Relaxed structures from a DFT study of one Sb atom on free-standing monolayer 1H-MoTe2 with O in place of one Te of the upper face

They can include metastable forms and reference structures, such as a clean host or a free molecule. Learned potentials proposed many of the starting structures, and made any amorphous part.

A slab (Mo21OSbTe41, net moment 1 μB), relaxed in r2SCAN+rVV10:
64
Lattice="15.928 3.0653 0 -10.6187 12.2614 0 0 0 18" pbc="T T F"
Sb 1.122 2.642 6.037
Te 0.308 0.16 6.703
Te -6.791 12.195 7.964
Te -5.229 9.141 8.129
Te 5.31 3.143 8.199
Te 8.862 3.103 8.249
Te 12.43 3.083 8.235
Te 5.29 9.256 8.227
Te 8.833 9.262 8.247
Te 3.475 12.243 8.151
Te -3.457 12.277 8.209
Te 0.021 12.272 8.237
Te 6.982 12.469 8.152
Te -3.515 6.112 8.288
Te 0.011 6.061 8.302
Te 3.517 6.122 8.273
Te 7.077 6.178 8.258
Te 10.632 6.168 8.261
Te -1.743 9.184 8.251
Te 1.767 9.175 8.289
Te -1.739 3.003 8.362
Te 1.739 2.665 8.806
Mo -9.277 12.031 9.17
Mo 5.37 1.116 9.947
Mo -6.953 10.198 9.89
Mo 14.271 3.905 10.023
Mo 7.065 4.109 10.041
Mo 10.638 4.115 10.037
Mo -5.305 7.204 10.036
Mo 5.292 7.225 10.035
Mo 8.851 7.203 10.041
Mo -3.559 10.211 10.001
Mo 3.546 10.28 10.044
Mo 7.036 10.323 10.005
Mo -1.733 13.302 10.028
Mo 1.809 13.28 10.028
Mo 5.077 13.308 9.98
Mo 3.637 4.135 10.114
Mo 1.763 7.125 10.088
Mo 12.38 7.136 10.092
Mo -1.748 7.166 10.073
Mo -0.005 10.244 10.052
Mo -0.055 4.14 10.211
O 5.239 15.224 10.687
Te -7.425 12.447 11.304
Te 7.04 12.429 11.703
Te 8.864 3.087 11.825
Te 12.458 3.067 11.818
Te 7.07 6.178 11.818
Te -1.795 9.237 11.834
Te 1.774 9.223 11.837
Te -5.339 9.256 11.826
Te 5.325 9.281 11.825
Te 8.805 9.285 11.803
Te -3.569 12.282 11.78
Te 0.012 12.293 11.839
Te -1.764 2.919 11.871
Te 5.341 3.052 11.872
Te -3.55 6.149 11.851
Te 10.591 6.15 11.859
Te -0.021 6.204 11.945
Te 3.581 6.189 11.887
Te 3.511 12.306 11.938
Te 1.8 3.21 11.963

A slab (Mo21OSbTe41, net moment 1 μB), relaxed in r2SCAN+rVV10:
64
Lattice="15.928 3.0653 0 -10.6187 12.2614 0 0 0 18" pbc="T T F"
Te 1.813 3.123 6.908
Te 5.343 3.092 6.899
Te 8.859 3.077 6.894
Te 12.382 3.064 6.908
Te -3.539 6.102 6.95
Te -0.009 6.1 6.947
Te 3.568 6.174 6.901
Te 7.106 6.171 6.914
Te 10.639 6.151 6.944
Te -1.782 9.168 6.919
Te 1.764 9.183 6.904
Te 5.333 9.239 6.932
Te 8.843 9.235 6.947
Te -3.514 12.249 6.895
Te -0.011 12.238 6.887
Te -7.012 12.271 6.91
Te 3.532 12.255 6.907
Te 0.117 0.068 7.024
Te -1.748 2.978 6.988
Te -5.33 9.193 6.96
Te 7.022 12.335 6.986
Mo 5.373 1.038 8.696
Mo 3.584 4.144 8.698
Mo 7.104 4.116 8.696
Mo 10.608 4.081 8.712
Mo -5.303 7.142 8.748
Mo -1.777 7.14 8.733
Mo 1.78 7.152 8.71
Mo 5.331 7.187 8.71
Mo 8.858 7.18 8.732
Mo -3.529 10.222 8.719
Mo -0.007 10.202 8.7
Mo 3.516 10.211 8.712
Mo 7.08 10.269 8.749
Mo -1.759 13.285 8.689
Mo 1.74 13.264 8.691
Mo 1.985 1.15 8.75
Mo 14.117 3.935 8.758
Mo -3.51 4.063 8.752
Mo 0.033 4.057 8.757
Mo -7.084 10.264 8.762
Mo 5.159 13.32 8.757
O 4.579 14.9 9.985
Te -1.722 2.948 10.54
Te 12.307 3.012 10.536
Te 5.353 3.098 10.49
Te 8.841 3.065 10.496
Te -3.526 6.108 10.546
Te 0.006 6.135 10.519
Te 10.622 6.123 10.522
Te 3.572 6.174 10.508
Te 7.09 6.15 10.51
Te -5.295 9.196 10.526
Te -1.768 9.192 10.515
Te 1.754 9.183 10.507
Te 5.307 9.223 10.517
Te 8.842 9.22 10.543
Te -0.014 12.246 10.494
Te 3.451 12.216 10.535
Te -3.497 12.27 10.505
Te 7.005 12.366 10.543
Te 1.857 3.192 10.556
Te -6.932 12.28 10.558
Sb 0.695 0.409 11.113

A slab (Mo21OSbTe41, net moment 1 μB), relaxed in r2SCAN+rVV10:
64
Lattice="15.928 3.0653 0 -10.6187 12.2614 0 0 0 18" pbc="T T F"
Te 5.123 15.229 6.84
Te 12.244 3.057 7.097
Te 3.451 12.179 7.057
Te 8.726 3.058 7.227
Te 10.575 6.126 7.234
Te 3.52 6.226 7.209
Te -5.262 9.131 7.249
Te -1.789 9.149 7.235
Te 1.739 9.193 7.217
Te 5.325 9.217 7.227
Te -3.519 12.175 7.193
Te -0.071 12.236 7.162
Te -1.736 3.037 7.26
Te -3.527 6.064 7.272
Te 0.005 6.149 7.264
Te 7.032 6.103 7.28
Te 8.836 9.201 7.272
Te 7.087 12.328 7.287
Te 5.146 2.983 7.468
Te 1.689 3.063 7.474
Te -7.145 12.172 7.494
Mo 14.09 3.893 8.844
Mo 5.054 13.35 8.832
Mo 1.735 13.259 8.897
Mo 10.537 4.052 8.993
Mo 12.377 7.056 9.037
Mo -0.025 10.223 8.999
Mo 3.517 10.244 8.984
Mo 7.045 10.253 9.039
Mo -1.793 13.264 9.01
Mo 7.029 4.067 9.092
Mo -5.278 7.107 9.065
Mo -1.76 7.145 9.058
Mo 8.817 7.145 9.053
Mo 1.778 7.21 9.071
Mo 5.28 7.196 9.054
Mo -3.506 10.183 9.074
Mo -0.072 4.236 9.161
Mo 3.434 4.418 9.161
Mo -6.909 10.045 9.161
Mo -5.089 13.036 9.154
Mo 3.123 1.808 9.359
O 4.891 15.091 9.828
Te 12.362 3.01 10.731
Te 6.91 12.412 10.747
Te -1.766 2.844 10.784
Te 8.824 3.039 10.836
Te -3.513 6.021 10.836
Te 10.588 6.077 10.824
Te -1.728 9.182 10.847
Te 8.815 9.208 10.836
Te 1.761 9.285 10.817
Te 5.288 9.276 10.828
Te 0.033 12.282 10.764
Te 3.477 12.311 10.758
Sb 1.146 0.659 10.867
Te 5.212 3.013 10.872
Te 7.048 6.138 10.854
Te -0.02 6.275 10.928
Te -5.169 9.042 10.948
Te 3.554 6.37 10.975
Te -3.341 12.167 10.955
Te 1.721 3.51 11.16
Te -6.705 11.981 11.152

A slab (Mo21OSbTe41, net moment 1 μB), relaxed in r2SCAN+rVV10:
64
Lattice="15.928 3.0653 0 -10.6187 12.2614 0 0 0 18" pbc="T T F"
Te 5.07 15.115 6.895
Te 12.217 3.026 7.242
Te 1.796 3.339 7.333
Te -0.005 6.217 7.342
Te 3.55 6.331 7.324
Te -3.442 12.168 7.308
Te 3.411 12.162 7.25
Te -1.803 3.015 7.397
Te 8.763 3.052 7.403
Te -3.533 6.071 7.391
Te 7.042 6.125 7.42
Te 10.572 6.113 7.405
Te -5.243 9.121 7.369
Te -1.783 9.149 7.39
Te 1.721 9.214 7.365
Te 5.315 9.233 7.39
Te 8.849 9.191 7.425
Te -6.984 12.149 7.439
Te -0.06 12.231 7.355
Te 7.061 12.27 7.376
Te 5.201 3.006 7.527
Mo 14.006 3.816 9.037
Mo 5.086 13.249 9.017
Sb 0.674 1.179 9.116
Mo 1.724 13.282 9.097
Mo 3.215 1.869 9.243
Mo 10.579 4.038 9.174
Mo 7.042 4.087 9.222
Mo -0.044 4.27 9.176
Mo 3.484 4.486 9.23
Mo -5.256 7.115 9.202
Mo -1.769 7.119 9.191
Mo 8.81 7.137 9.209
Mo 12.359 7.102 9.187
Mo 1.77 7.225 9.198
Mo 5.292 7.21 9.208
Mo -6.987 10.064 9.186
Mo -3.503 10.197 9.2
Mo -0.027 10.206 9.175
Mo 3.483 10.23 9.157
Mo 7.055 10.253 9.181
Mo -5.047 13.028 9.226
Mo -1.795 13.253 9.187
O 4.941 14.977 10.081
Te -1.763 2.888 10.883
Te 5.212 3.012 10.94
Te 0.016 12.264 10.949
Te 3.483 12.292 10.937
Te 6.947 12.382 10.885
Te 8.815 3.045 10.99
Te 12.36 2.999 10.975
Te -3.519 6.053 11
Te 7.046 6.138 11.011
Te 10.596 6.089 10.98
Te -0.009 6.206 11.034
Te -5.252 9.122 11.024
Te -1.761 9.154 10.989
Te 8.832 9.218 10.975
Te 1.742 9.258 10.992
Te 5.297 9.282 10.977
Te -6.982 12.114 10.997
Te 1.768 3.367 11.072
Te 3.545 6.361 11.105
Te -3.4 12.164 11.105

A slab (Mo21OSbTe41, net moment 1 μB), relaxed in r2SCAN+rVV10:
64
Lattice="15.928 3.0653 0 -10.6187 12.2614 0 0 0 18" pbc="T T F"
Sb 1.889 1.063 6.507
Te 4.837 15.051 7.112
Te 1.646 3.754 7.517
Te -6.537 11.79 7.515
Te -1.824 2.98 7.806
Te 5.152 2.991 7.756
Te 8.779 3.053 7.849
Te 12.232 3.052 7.786
Te -0.088 6.352 7.804
Te 3.573 6.377 7.755
Te -5.146 8.971 7.815
Te -3.335 12.187 7.756
Te -0.005 12.243 7.839
Te 3.465 12.158 7.788
Te 7.002 12.257 7.807
Te -3.522 6.051 7.908
Te 7.045 6.13 7.875
Te 10.563 6.131 7.854
Te -1.754 9.198 7.902
Te 1.743 9.242 7.878
Te 5.322 9.217 7.861
Te 8.838 9.187 7.908
Mo 2.945 1.7 8.927
Mo 14.196 3.859 9.463
Mo -0.13 4.277 9.519
Mo 3.484 4.384 9.513
Mo -6.96 9.991 9.522
Mo -5.094 13.121 9.517
Mo 5.148 13.438 9.467
Mo 6.986 4.05 9.619
Mo 10.546 4.093 9.638
Mo 1.751 13.273 9.6
Mo -5.272 7.074 9.711
Mo 8.818 7.134 9.679
Mo 12.359 7.059 9.657
Mo -1.786 7.17 9.71
Mo 1.764 7.195 9.651
Mo 5.294 7.193 9.678
Mo -3.527 10.219 9.66
Mo 3.542 10.202 9.665
Mo 7.036 10.238 9.656
Mo -0.005 10.251 9.694
Mo -1.747 13.27 9.665
O 5.118 15.219 10.188
Te 1.713 2.966 10.998
Te -7.191 12.253 10.995
Te -1.689 2.867 11.308
Te 5.157 2.999 11.27
Te 6.971 12.427 11.31
Te 8.772 3.072 11.433
Te 12.431 3.074 11.368
Te 7.033 6.077 11.446
Te 3.58 12.341 11.386
Te -3.517 6.022 11.493
Te 0.002 6.13 11.469
Te 10.591 6.096 11.473
Te 3.521 6.178 11.491
Te -5.302 9.155 11.471
Te -1.781 9.214 11.492
Te 1.771 9.221 11.477
Te 5.314 9.23 11.485
Te 8.802 9.198 11.472
Te -3.514 12.254 11.489
Te 0.033 12.303 11.472

A slab (Mo21OSbTe41, net moment 1 μB), relaxed in r2SCAN+rVV10:
64
Lattice="15.928 3.0653 0 -10.6187 12.2614 0 0 0 18" pbc="T T F"
Te 0.042 0.041 6.763
Te -1.826 3.16 6.84
Te 8.804 3.052 6.941
Te 12.319 3.053 6.862
Te 0.006 6.143 6.946
Te 10.573 6.133 6.928
Te 8.839 9.2 6.937
Te 5.272 3.052 6.977
Te 3.507 6.075 7
Te 7.035 6.118 6.999
Te -3.543 6.171 6.98
Te -5.286 9.183 6.957
Te -1.74 9.208 6.97
Te 1.791 9.184 7.023
Te 5.287 9.175 6.988
Te -7.026 12.221 7.006
Te -3.522 12.247 7.001
Te 0.043 12.262 6.977
Te 1.706 2.927 7.14
Te 3.642 12.307 7.074
Te 7.034 12.322 7.173
Mo 14.032 4.206 8.574
Mo 10.588 4.072 8.713
Mo 12.361 7.144 8.713
Mo 8.845 7.165 8.747
Mo 5.322 1.034 8.793
Mo 7.056 4.047 8.772
Mo -0.151 4.143 8.758
Mo 3.554 4.055 8.815
Mo 1.753 7.103 8.799
Mo 5.256 7.139 8.796
Mo -5.342 7.159 8.766
Mo -1.732 7.175 8.766
Mo 7.089 10.089 8.793
Mo -6.932 10.231 8.82
Mo -3.521 10.174 8.779
Mo 0.009 10.23 8.786
Mo 3.567 10.19 8.818
Mo -1.735 13.296 8.759
Mo 1.802 13.335 8.761
Mo 1.801 0.7 8.894
Mo 5.286 13.666 8.906
O -0.257 0.404 9.513
Te -1.841 3.044 10.524
Te 1.67 2.953 10.516
Te 12.422 3.133 10.497
Te -3.538 6.114 10.517
Te 7.074 6.115 10.544
Te 10.603 6.114 10.514
Te 7.11 12.229 10.496
Te 5.313 3.059 10.612
Te 8.861 3.069 10.554
Te -0.027 6.116 10.605
Te 3.511 6.088 10.608
Te -5.239 9.138 10.618
Te -1.742 9.194 10.584
Te 1.766 9.178 10.583
Te 5.3 9.164 10.622
Te 8.871 9.155 10.596
Te -3.481 12.251 10.551
Te 0.042 12.294 10.56
Te 3.569 12.326 10.59
Te -6.899 12.193 10.669
Sb -10.035 11.962 11.237

A slab (Mo21OSbTe41, net moment 1 μB), relaxed in r2SCAN+rVV10:
64
Lattice="15.928 3.0653 0 -10.6187 12.2614 0 0 0 18" pbc="T T F"
Te 5.125 15.122 6.911
Te 3.297 12.102 7.104
Te 1.898 3.425 7.22
Te -5.177 9.117 7.244
Te 12.313 3.046 7.26
Te -0.017 6.264 7.274
Te 3.588 6.281 7.338
Te -1.771 9.215 7.344
Te 1.728 9.196 7.322
Te 5.339 9.255 7.3
Te -6.944 12.236 7.32
Te -3.534 12.26 7.339
Te -0.094 12.261 7.294
Te 7.084 12.327 7.32
Te -1.742 3.019 7.399
Te 5.337 3.123 7.369
Te 8.835 3.089 7.37
Te -3.503 6.096 7.367
Te 10.639 6.138 7.355
Te 7.107 6.18 7.37
Te 8.885 9.218 7.356
Mo -8.99 11.559 8.946
Mo 4.891 13.131 8.921
Mo 14.162 3.791 9.047
Mo 5.397 1.075 9.15
Sb 0.814 1.787 9.149
Mo 10.646 4.085 9.14
Mo 0.037 4.372 9.139
Mo -5.262 7.171 9.149
Mo -1.749 7.185 9.15
Mo 1.748 7.208 9.144
Mo 5.34 7.282 9.143
Mo -6.782 10.113 9.104
Mo -3.543 10.201 9.145
Mo 3.523 10.241 9.085
Mo -0.008 10.256 9.125
Mo 7.078 10.257 9.109
Mo 1.713 13.241 9.057
Mo -1.783 13.275 9.145
Mo 7.089 4.137 9.164
Mo 3.655 4.295 9.163
Mo 12.402 7.124 9.16
Mo 8.89 7.181 9.156
O 5.028 14.859 9.955
Te -7.111 12.268 10.826
Te 7 12.437 10.76
Te -1.701 2.931 10.867
Te 12.422 2.997 10.929
Te 8.864 3.08 10.935
Te -3.501 6.104 10.944
Te 7.098 6.196 10.942
Te -1.756 9.231 10.938
Te 1.768 9.251 10.919
Te 5.324 9.313 10.928
Te 8.852 9.251 10.923
Te 3.428 12.246 10.938
Te -0.017 12.282 10.927
Te 5.336 3.112 10.955
Te 10.643 6.119 10.956
Te -0.011 6.265 11.014
Te 3.59 6.304 10.963
Te -5.219 9.147 11.025
Te -3.536 12.255 10.96
Te 1.894 3.443 11.089

A slab (Mo21OSbTe41, net moment 1 μB), relaxed in r2SCAN+rVV10:
64
Lattice="15.928 3.0653 0 -10.6187 12.2614 0 0 0 18" pbc="T T F"
Sb -7.066 12.351 5.898
Te -0.029 0.045 8.109
Te 1.742 3.063 8.443
Te 12.374 3.125 8.443
Te 7.02 12.301 8.449
Te -1.806 3.079 8.464
Te 5.3 3.114 8.466
Te 8.83 3.106 8.509
Te 3.506 6.142 8.507
Te -3.573 6.159 8.49
Te -0.03 6.161 8.467
Te 7.054 6.172 8.499
Te 10.581 6.179 8.48
Te -5.348 9.228 8.46
Te -1.808 9.234 8.505
Te 1.746 9.231 8.483
Te 5.276 9.216 8.476
Te 8.811 9.246 8.513
Te -3.561 12.303 8.472
Te -0.026 12.299 8.456
Te 3.537 12.306 8.457
Te -7.128 12.313 8.595
Mo 1.493 0.987 10.186
Mo 14.3 4.006 10.155
Mo -0.014 4.099 10.246
Mo 1.753 13.34 10.231
Mo 5.283 13.54 10.157
Mo 5.329 1.106 10.279
Mo 3.508 4.056 10.273
Mo 7.04 4.133 10.295
Mo 10.63 4.145 10.274
Mo -5.328 7.209 10.292
Mo -1.795 7.164 10.28
Mo 1.724 7.182 10.28
Mo 5.282 7.187 10.293
Mo 8.821 7.188 10.297
Mo 12.353 7.166 10.275
Mo -7.127 10.189 10.269
Mo -3.609 10.269 10.28
Mo -0.011 10.276 10.274
Mo 3.532 10.258 10.267
Mo 7.001 10.282 10.277
Mo -1.783 13.297 10.282
O 15.868 3.098 11.119
Te -1.749 2.98 12.007
Te 1.687 2.989 12.046
Te 12.486 3.115 12.019
Te -7.219 12.314 11.982
Te 3.581 12.399 12
Te 6.949 12.396 12.036
Te 5.279 3.102 12.102
Te 8.855 3.101 12.062
Te -3.561 6.144 12.078
Te -0.03 6.126 12.07
Te 3.491 6.126 12.061
Te 7.05 6.172 12.097
Te 10.604 6.165 12.091
Te -5.36 9.242 12.097
Te -1.801 9.237 12.051
Te 1.754 9.244 12.068
Te 5.266 9.241 12.087
Te 8.797 9.267 12.069
Te -3.567 12.301 12.089
Te 0.015 12.319 12.067

A slab (Mo21OSbTe41, net moment 1 μB), relaxed in r2SCAN+rVV10:
64
Lattice="15.928 3.0653 0 -10.6187 12.2614 0 0 0 18" pbc="T T F"
Sb 1.375 2.227 6.097
Te 15.726 3.064 7.365
Te -6.821 12.248 7.84
Te 3.373 12.191 7.842
Te -5.182 9.145 7.944
Te 12.277 3.102 7.983
Te 5.315 9.269 8.031
Te -3.484 12.278 8.042
Te -0.046 12.263 8.014
Te 7.042 12.457 8.014
Te -1.721 3.063 8.148
Te 8.813 3.121 8.077
Te 5.301 3.16 8.063
Te 0.049 6.042 8.139
Te -3.5 6.117 8.126
Te 3.537 6.115 8.137
Te 7.075 6.21 8.111
Te 10.618 6.199 8.074
Te -1.726 9.174 8.062
Te 1.767 9.151 8.1
Te 8.853 9.279 8.066
Te 1.784 2.575 8.864
Mo -8.994 11.856 9.438
Mo 4.927 13.354 9.641
Mo 14.18 3.897 9.708
Mo -6.812 10.258 9.74
Mo 5.4 1.127 9.82
Mo -3.524 10.206 9.833
Mo 3.552 10.306 9.815
Mo 7.057 10.34 9.812
Mo -1.752 13.304 9.847
Mo 1.75 13.291 9.767
Mo 7.063 4.138 9.888
Mo 10.596 4.151 9.851
Mo 1.771 7.126 9.929
Mo 12.386 7.117 9.91
Mo -5.297 7.223 9.864
Mo -1.715 7.169 9.897
Mo 8.869 7.241 9.877
Mo 5.295 7.277 9.88
Mo 0.004 10.255 9.851
Mo 3.663 4.152 10
Mo -0.052 4.145 10.067
O 5.137 15.213 10.484
Te -7.221 12.434 11.431
Te 7.005 12.594 11.384
Te 12.42 3.061 11.585
Te 1.798 9.255 11.637
Te 8.813 9.33 11.638
Te 5.326 9.354 11.642
Te -3.532 12.272 11.627
Te 0.017 12.305 11.633
Te 3.502 12.354 11.647
Te -1.762 2.871 11.667
Te 5.38 3.073 11.736
Te 8.859 3.097 11.653
Te -3.529 6.143 11.659
Te 3.596 6.226 11.742
Te 7.078 6.221 11.656
Te 10.594 6.164 11.693
Te -5.273 9.245 11.688
Te -1.752 9.239 11.658
Te -0.008 6.212 11.79
Te 1.806 3.259 11.903

A slab (Mo21OSbTe41, net moment 1 μB), relaxed in r2SCAN+rVV10:
64
Lattice="15.928 3.0653 0 -10.6187 12.2614 0 0 0 18" pbc="T T F"
Te 15.596 3.001 6.886
Te 3.43 12.192 7.228
Te 12.188 3.047 7.253
Te 3.525 6.303 7.315
Te -5.206 9.116 7.333
Te -6.847 12.146 7.341
Te -3.399 12.175 7.302
Te -0.037 12.246 7.341
Te -1.806 3.058 7.362
Te 8.732 3.067 7.376
Te 1.713 3.219 7.43
Te -3.529 6.092 7.396
Te 7.02 6.143 7.424
Te 10.553 6.137 7.387
Te 0.002 6.205 7.356
Te -1.751 9.165 7.369
Te 1.746 9.228 7.388
Te 5.303 9.237 7.393
Te 8.834 9.211 7.403
Te 7.039 12.287 7.396
Te 5.174 3.028 7.515
Mo 13.981 3.947 9.011
Mo 5.005 13.324 9.03
Sb -9.305 12.318 9.11
Mo 1.748 13.274 9.089
Mo 3.215 1.868 9.238
Mo 7.022 4.092 9.212
Mo 10.52 4.057 9.152
Mo -0.103 4.237 9.181
Mo 3.437 4.466 9.225
Mo -5.282 7.133 9.188
Mo 12.358 7.103 9.167
Mo -1.754 7.161 9.185
Mo 1.777 7.214 9.2
Mo 5.255 7.209 9.209
Mo 8.803 7.17 9.196
Mo -6.906 10.071 9.166
Mo -3.474 10.195 9.188
Mo -0.024 10.233 9.172
Mo 7.052 10.244 9.184
Mo 3.516 10.285 9.167
Mo -5.004 13.059 9.216
Mo -1.77 13.279 9.173
O 15.412 2.965 10.076
Te -1.773 2.909 10.882
Te 5.194 3.025 10.936
Te 12.334 3.044 10.922
Te 0.034 12.289 10.946
Te 6.954 12.391 10.868
Te 8.794 3.062 10.987
Te 1.678 3.232 10.996
Te -3.521 6.065 10.968
Te 10.583 6.107 10.961
Te -0.013 6.2 11.023
Te 7.034 6.151 10.993
Te -5.219 9.12 11.027
Te -1.738 9.172 10.995
Te 8.83 9.228 10.982
Te 1.757 9.269 10.976
Te 5.29 9.28 10.986
Te -6.823 12.106 11.045
Te 3.479 12.334 10.977
Te 3.519 6.326 11.114
Te -3.355 12.172 11.083
